Relaxed crystal structures

Zr5GaBi (P63/mmc), relaxed in r2SCAN:
{"group": "P6_3/mmc", "cell": {"a": 5.001, "c": 14.241}, "sites": [["Zr", "2b", 0, 0, 0.25], ["Zr", "4f", "1/3", "2/3", 0.0578], ["Zr", "4f", "1/3", "2/3", 0.6516], ["Ga", "2c", "1/3", "2/3", 0.25], ["Bi", "2a", 0, 0, 0]]}

Zr5GaBi (I4/mmm), relaxed in r2SCAN:
{"group": "I4/mmm", "cell": {"a": 4.256, "c": 33.992}, "sites": [["Zr", "4c", 0, 0.5, 0], ["Zr", "4e", 0, 0, 0.0652], ["Zr", "8g", 0, 0.5, 0.13], ["Zr", "4e", 0, 0, 0.2151], ["Ga", "4e", 0, 0, 0.4336], ["Bi", "4e", 0, 0, 0.3024]]}

Zr5GaBi (P-6), relaxed in r2SCAN:
{"group": "P-6", "cell": {"a": 20.527, "c": 3.882}, "sites": [["Zr", "3k", 0.0686, 0.9649, 0.5], ["Zr", "3k", 0.3555, 0.817, 0.5], ["Zr", "3k", 0.64, 0.6749, 0.5], ["Zr", "3k", 0.9282, 0.5347, 0.5], ["Zr", "3k", 0.2103, 0.3948, 0.5], ["Zr", "3k", 0.5065, 0.2562, 0.5], ["Zr", "3k", 0.7844, 0.1107, 0.5], ["Zr", "3j", 0.1736, 0.9126, 0], ["Zr", "3j", 0.4522, 0.7646, 0], ["Zr", "3j", 0.7438, 0.6299, 0], ["Zr", "3j", 0.0291, 0.4889, 0], ["Zr", "3j", 0.3164, 0.3412, 0], ["Zr", "3j", 0.6054, 0.2113, 0], ["Zr", "3j", 0.8867, 0.0559, 0], ["Ga", "1a", 0, 0, 0], ["Ga", "3j", 0.2891, 0.8578, 0], ["Ga", "3j", 0.7129, 0.143, 0], ["Ga", "1d", "1/3", "2/3", 0.5], ["Ga", "1f", "2/3", "1/3", 0.5], ["Zr", "3k", 0.4798, 0.1001, 0.5], ["Bi", "3k", 0.1914, 0.239, 0.5], ["Bi", "3k", 0.81, 0.7634, 0.5], ["Bi", "3k", 0.5243, 0.9014, 0.5]]}

Zr5GaBi (Pnma), relaxed in r2SCAN:
{"group": "Pnma", "cell": {"a": 7.347, "b": 4.092, "c": 21.096}, "sites": [["Zr", "4c", 0.1945, 0.75, 0.0881], ["Zr", "4c", 0.7508, 0.75, 0.0159], ["Zr", "4c", 0.8204, 0.75, 0.159], ["Zr", "4c", 0.5365, 0.25, 0.1009], ["Zr", "4c", 0.1302, 0.25, 0.2085], ["Ga", "4c", 0.9376, 0.25, 0.0775], ["Bi", "4c", 0.4375, 0.75, 0.2049]]}

Zr5GaBi (C2/m), relaxed in r2SCAN:
{"group": "I2/m", "cell": {"a": 14.146, "b": 5.73, "c": 7.733, "beta": 88.45}, "sites": [["Zr", "4i", 0.0799, 0, 0.6558], ["Zr", "4i", 0.4145, 0, 0.1475], ["Zr", "8j", 0.2238, 0.2471, 0.9508], ["Zr", "4g", 0, 0.2556, 0], ["Ga", "4i", 0.3915, 0, 0.788], ["Bi", "4i", 0.1392, 0, 0.2744]]}

Zr5GaBi (P-6), relaxed in r2SCAN:
{"group": "P-6", "cell": {"a": 7.795, "c": 26.884}, "sites": [["Zr", "3j", 0.2483, -0.0114, 0], ["Zr", "6l", 0.2464, -0.0086, 0.1411], ["Zr", "6l", 0.2478, -0.0124, 0.2828], ["Zr", "6l", 0.242, 0.0029, 0.4269], ["Zr", "6l", 0.6021, -0.0012, 0.0719], ["Zr", "6l", 0.5955, -0.0109, 0.2111], ["Zr", "6l", 0.6168, 0.0156, 0.3552], ["Zr", "3k", 0.6027, -0.0074, 0.5], ["Ga", "2g", 0, 0, 0.0704], ["Ga", "2g", 0, 0, 0.2121], ["Ga", "2g", 0, 0, 0.3532], ["Ga", "1b", 0, 0, 0.5], ["Zr", "1c", "1/3", "2/3", 0], ["Ga", "2h", "1/3", "2/3", 0.1394], ["Zr", "2h", "1/3", "2/3", 0.2892], ["Bi", "2h", "1/3", "2/3", 0.4237], ["Bi", "1e", "2/3", "1/3", 0], ["Bi", "2i", "2/3", "1/3", 0.1424], ["Bi", "2i", "2/3", "1/3", 0.2813], ["Bi", "2i", "2/3", "1/3", 0.4303]]}

Zr5GaBi (P-6), no spin, relaxed in r2SCAN:
{"group": "P-6", "cell": {"a": 20.568, "c": 3.867}, "sites": [["Zr", "3k", 0.0719, 0.9637, 0.5], ["Zr", "3k", 0.3511, 0.8142, 0.5], ["Zr", "3k", 0.6399, 0.6812, 0.5], ["Zr", "3k", 0.9274, 0.537, 0.5], ["Zr", "3k", 0.2168, 0.3947, 0.5], ["Zr", "3k", 0.5057, 0.255, 0.5], ["Zr", "3k", 0.7831, 0.1067, 0.5], ["Zr", "3j", 0.1736, 0.9162, 0], ["Zr", "3j", 0.45, 0.7663, 0], ["Zr", "3j", 0.7434, 0.6246, 0], ["Zr", "3j", 0.0314, 0.4826, 0], ["Zr", "3j", 0.3192, 0.3485, 0], ["Zr", "3j", 0.6033, 0.2056, 0], ["Zr", "3j", 0.8862, 0.0592, 0], ["Ga", "1a", 0, 0, 0], ["Ga", "3j", 0.2852, 0.8537, 0], ["Ga", "3j", 0.7146, 0.1465, 0], ["Ga", "1d", "1/3", "2/3", 0.5], ["Ga", "1f", "2/3", "1/3", 0.5], ["Bi", "3k", 0.4769, 0.0956, 0.5], ["Zr", "3k", 0.192, 0.2403, 0.5], ["Bi", "3k", 0.8073, 0.7583, 0.5], ["Bi", "3k", 0.518, 0.9027, 0.5]]}

Zr5GaBi (Pm), relaxed in r2SCAN:
{"group": "Pm", "cell": {"a": 7.733, "b": 3.908, "c": 54.048, "beta": 119.89}, "sites": [["Zr", "1b", 0.243, 0.5, 0], ["Zr", "1b", 0.2482, 0.5, 0.1398], ["Zr", "1b", 0.2762, 0.5, 0.2858], ["Zr", "1b", 0.2439, 0.5, 0.4242], ["Zr", "1b", 0.2418, 0.5, 0.5692], ["Zr", "1b", 0.2416, 0.5, 0.7128], ["Zr", "1b", 0.2418, 0.5, 0.8564], ["Zr", "1b", 0.0099, 0.5, 0.0358], ["Zr", "1b", 0.0077, 0.5, 0.1774], ["Zr", "1b", 0.0297, 0.5, 0.3232], ["Zr", "1b", 0.0016, 0.5, 0.4602], ["Zr", "1b", 0.0001, 0.5, 0.6038], ["Zr", "1b", -0.0001, 0.5, 0.7474], ["Zr", "1b", 0.0002, 0.5, 0.891], ["Zr", "1b", 0.7358, 0.5, 0.1073], ["Zr", "1b", 0.7666, 0.5, 0.2495], ["Zr", "1b", 0.7469, 0.5, 0.3914], ["Zr", "1b", 0.7595, 0.5, 0.5345], ["Zr", "1b", 0.7591, 0.5, 0.6782], ["Zr", "1b", 0.7591, 0.5, 0.8218], ["Zr", "1b", 0.7613, 0.5, 0.9656], ["Zr", "1a", 0.6064, 0, -0.0002], ["Zr", "1a", 0.5793, 0, 0.1381], ["Zr", "1a", 0.6257, 0, 0.2849], ["Zr", "1a", 0.5985, 0, 0.4247], ["Zr", "1a", 0.6054, 0, 0.5692], ["Zr", "1a", 0.605, 0, 0.7128], ["Zr", "1a", 0.605, 0, 0.8564], ["Zr", "1a", 0.0126, 0, 0.0855], ["Zr", "1a", 0.0083, 0, 0.229], ["Zr", "1a", 0.0369, 0, 0.3707], ["Zr", "1a", 0.0006, 0, 0.5127], ["Zr", "1a", -0.0001, 0, 0.6562], ["Zr", "1a", -0.0002, 0, 0.7998], ["Zr", "1a", 0.0007, 0, 0.9434], ["Zr", "1a", 0.3938, 0, 0.0578], ["Zr", "1a", 0.4042, 0, 0.1975], ["Zr", "1a", 0.4049, 0, 0.3442], ["Zr", "1a", 0.3942, 0, 0.4821], ["Zr", "1a", 0.394, 0, 0.6258], ["Zr", "1a", 0.3939, 0, 0.7694], ["Zr", "1a", 0.394, 0, 0.9128], ["Ga", "1a", 0.0018, 0, 0.0004], ["Ga", "1a", -0.0031, 0, 0.1399], ["Ga", "1a", 0.0217, 0, 0.2864], ["Ga", "1a", 0.0042, 0, 0.4258], ["Ga", "1a", -0.0001, 0, 0.5692], ["Ga", "1a", -0.0001, 0, 0.7128], ["Ga", "1a", -0.0001, 0, 0.8564], ["Bi", "1b", 0.6685, 0.5, 0.0479], ["Ga", "1b", 0.3259, 0.5, 0.0933], ["Zr", "1b", 0.6728, 0.5, 0.1887], ["Zr", "1b", 0.3422, 0.5, 0.2366], ["Zr", "1b", 0.6877, 0.5, 0.3332], ["Ga", "1b", 0.3492, 0.5, 0.3807], ["Bi", "1b", 0.6668, 0.5, 0.4733], ["Bi", "1b", 0.3337, 0.5, 0.5212], ["Bi", "1b", 0.6669, 0.5, 0.6171], ["Bi", "1b", 0.333, 0.5, 0.6648], ["Bi", "1b", 0.6668, 0.5, 0.7607], ["Bi", "1b", 0.333, 0.5, 0.8084], ["Bi", "1b", 0.6674, 0.5, 0.9044], ["Bi", "1b", 0.3343, 0.5, 0.9521]]}

Zr5GaBi (P21/m), relaxed in r2SCAN:
{"group": "P2_1/m", "cell": {"a": 7.547, "b": 3.88, "c": 21.658, "beta": 94.25}, "sites": [["Zr", "2e", 0.024, 0.25, 0.4451], ["Zr", "2e", 0.0903, 0.25, 0.2047], ["Zr", "2e", 0.1954, 0.25, 0.0306], ["Zr", "2e", 0.2319, 0.25, 0.7798], ["Zr", "2e", 0.2793, 0.25, 0.6124], ["Zr", "2e", 0.4872, 0.25, 0.2605], ["Zr", "2e", 0.6256, 0.25, 0.8435], ["Zr", "2e", 0.6628, 0.25, 0.1025], ["Zr", "2e", 0.6691, 0.25, 0.5048], ["Zr", "2e", 0.8324, 0.25, 0.6828], ["Ga", "2e", 0.54, 0.25, 0.9674], ["Ga", "2e", 0.8813, 0.25, 0.3131], ["Bi", "2e", 0.0234, 0.25, 0.8999], ["Bi", "2e", 0.4019, 0.25, 0.3936]]}
